Relaxed point defects in VZr4N (C2/c)

Each is one defect in a periodic cell, named by the atoms that it adds and removes. Nearby atoms may have rearranged, and its site needn't be the most stable one. Unless it was free, the lattice is the bulk crystal's, which may come from another functional.

One Zr vacancy (N8V8Zr31, net moment 0.1 μB), relaxed in r2SCAN:
47
Lattice="2.644 5.8067 -7.2572 2.644 -5.8067 -7.2572 -5.3461 0 -14.4799" pbc="T T T"
V -0.68 -0.712 -27.185
Zr 0.372 -0.688 -24.236
Zr -1.832 -2.016 -22.065
Zr -1.575 3.837 -22.109
Zr 1.569 -1.01 -21.362
Zr -0.918 0.733 -20.673
Zr -0.469 -2.128 -19.257
Zr -0.496 3.666 -19.212
Zr -3.019 -3.86 -18.66
Zr 2.411 -1.009 -18.458
Zr -2.95 1.893 -18.472
Zr 0.201 1.03 -17.77
Zr -2.249 -0.724 -16.97
V 0.646 -2.197 -16.291
V 0.618 3.596 -16.298
V -4.679 0.635 -16.244
Zr -1.816 -3.639 -15.696
Zr -1.88 2.207 -15.593
Zr 3.528 -0.638 -15.494
Zr 0.902 0.977 -14.903
N -0.055 -2.911 -14.498
N -5.281 -0.051 -14.474
N -0.027 2.926 -14.484
Zr -1.14 -1.03 -14.112
Zr 1.745 -2.141 -13.389
Zr -3.589 0.762 -13.392
Zr 1.906 3.543 -13.444
V -0.703 -3.58 -12.684
V -0.624 2.238 -12.656
Zr 2.12 0.719 -12.04
Zr -0.266 -1.034 -11.225
N 3.955 0.052 -10.938
N -1.332 2.916 -10.853
N -1.329 -2.913 -10.848
Zr 2.887 -1.853 -10.539
Zr -2.45 1.044 -10.535
Zr 2.867 3.935 -10.494
Zr 0.447 2.167 -9.725
Zr 0.444 -3.609 -9.637
V 3.297 0.7 -9.084
Zr 0.824 -0.693 -8.408
Zr -1.61 1.021 -7.622
N 2.62 -0.013 -7.263
Zr 1.541 1.892 -6.876
V 1.966 -0.634 -5.424
Zr -0.489 0.75 -4.753
N 1.296 0.019 -3.603
